Relaxed structures from a DFT study of the aqueous oxidation of the Ge-Si bond of GeH(SiH3)2-SiH3 (a cluster model of SiGe) by HO2⁻; 3 further explicit waters, multistep oxidation

They can include metastable forms and fragments. Learned potentials proposed many of the starting structures.

The reactants' complex (1 Ge, 17 H, 5 O and 3 Si atoms, charge -1, singlet), relaxed in B3LYP-D4 in a continuum of water:
26
pbc="F F F"
Si 2.399 -1.492 -0.443
Ge 1.645 -0.208 1.419
Si -0.514 -0.946 2.138
Si 1.591 2.104 0.841
O -0.096 0.387 -1.06
O 0.345 0.828 -2.384
O -3.74 -0.392 -0.709
O -1.448 -1.753 -1.556
O -2.137 1.908 -0.633
H 2.756 -0.617 -1.59
H 1.374 -2.472 -0.883
H 3.623 -2.266 -0.088
H 2.623 -0.422 2.609
H -1.578 -0.024 1.672
H -0.813 -2.307 1.619
H -0.576 -1.003 3.624
H 0.235 2.685 1.008
H 2.06 2.329 -0.551
H 2.504 2.882 1.73
H 1.289 1.01 -2.24
H -3.286 0.476 -0.617
H -3.007 -0.988 -0.985
H -0.867 -0.933 -1.359
H -1.081 -2.461 -1.008
H -1.3 1.337 -0.776
H -2.002 2.338 0.223

The products' complex (1 Ge, 17 H, 5 O and 3 Si atoms, charge -1, singlet), relaxed in B3LYP-D4 in a continuum of water:
26
pbc="F F F"
Si -1.569 1.282 2.22
Ge 0.661 0.407 2.034
Si 0.762 -1.963 2.399
Si 0.406 -2.274 -1.718
O 0.062 2.853 -0.995
O 0.283 -0.685 -1.499
O 1.333 0.792 0.379
O -1.821 0.873 -1.713
O 1.352 1.171 -3.131
H -1.604 2.736 1.919
H -2.478 0.574 1.281
H -2.064 1.066 3.606
H 1.619 1.159 2.985
H 0.46 -2.247 3.828
H -0.246 -2.653 1.555
H 2.111 -2.492 2.075
H 0.726 -2.636 -3.136
H 1.483 -2.891 -0.882
H -0.853 -3.01 -1.38
H -2.438 0.658 -0.998
H 0.59 2.242 -0.43
H 0.949 0.173 -0.322
H -1.07 0.208 -1.623
H 1.057 1.948 -2.622
H -0.705 2.292 -1.246
H 0.995 0.417 -2.586

An intermediate (1 Ge, 17 H, 5 O and 3 Si atoms, charge -1, singlet), relaxed in B3LYP-D4 in a continuum of water:
26
pbc="F F F"
Si -0.78 -1.976 -0.726
Ge -2.117 -0.217 0.28
Si -3.029 0.509 -1.848
Si 0.95 2.29 -1.255
O 1.704 1.35 -0.067
O 1.81 2.154 1.141
O 2.903 -1.087 0.468
O 1.425 -1.622 2.721
O 0.131 0.811 2.629
H 0.406 -1.427 -1.456
H -1.434 -2.89 -1.72
H -0.193 -2.904 0.295
H -3.351 -1.181 0.606
H -4.098 1.549 -1.697
H -3.654 -0.532 -2.729
H -1.998 1.159 -2.717
H 0.905 1.37 -2.41
H 1.782 3.482 -1.537
H -0.395 2.695 -0.801
H 1.161 1.665 1.751
H 2.493 -0.237 0.193
H 2.68 -1.707 -0.243
H 0.783 -2.31 2.486
H 1.969 -1.501 1.903
H -0.619 0.632 2.006
H 0.567 -0.073 2.728

An intermediate (1 Ge, 17 H, 5 O and 3 Si atoms, charge -1, singlet), relaxed in B3LYP-D4 in a continuum of water:
26
pbc="F F F"
Si -0.102 2.555 -1.748
Ge -1.456 2.098 0.19
Si -3.556 1.557 -0.85
Si -0.271 0.166 1.518
O 0.775 -1.114 2.3
O 0.118 -2.413 2.31
O 3.198 -1.218 1.106
O 2.093 -1.396 -1.384
O 0.6 -3.386 -0.193
H 1.155 3.283 -1.396
H 0.342 1.268 -2.369
H -0.729 3.341 -2.854
H -1.735 3.551 0.731
H -4.094 2.576 -1.802
H -3.446 0.289 -1.633
H -4.642 1.323 0.149
H 0.88 1.087 1.746
H -1.373 0.095 2.512
H -0.457 -0.608 0.263
H 0.32 -2.775 1.404
H 3.656 -0.403 1.36
H 2.336 -1.195 1.601
H 2.559 -1.211 -0.529
H 1.549 -0.612 -1.554
H 1.178 -4.164 -0.191
H 1.106 -2.694 -0.686
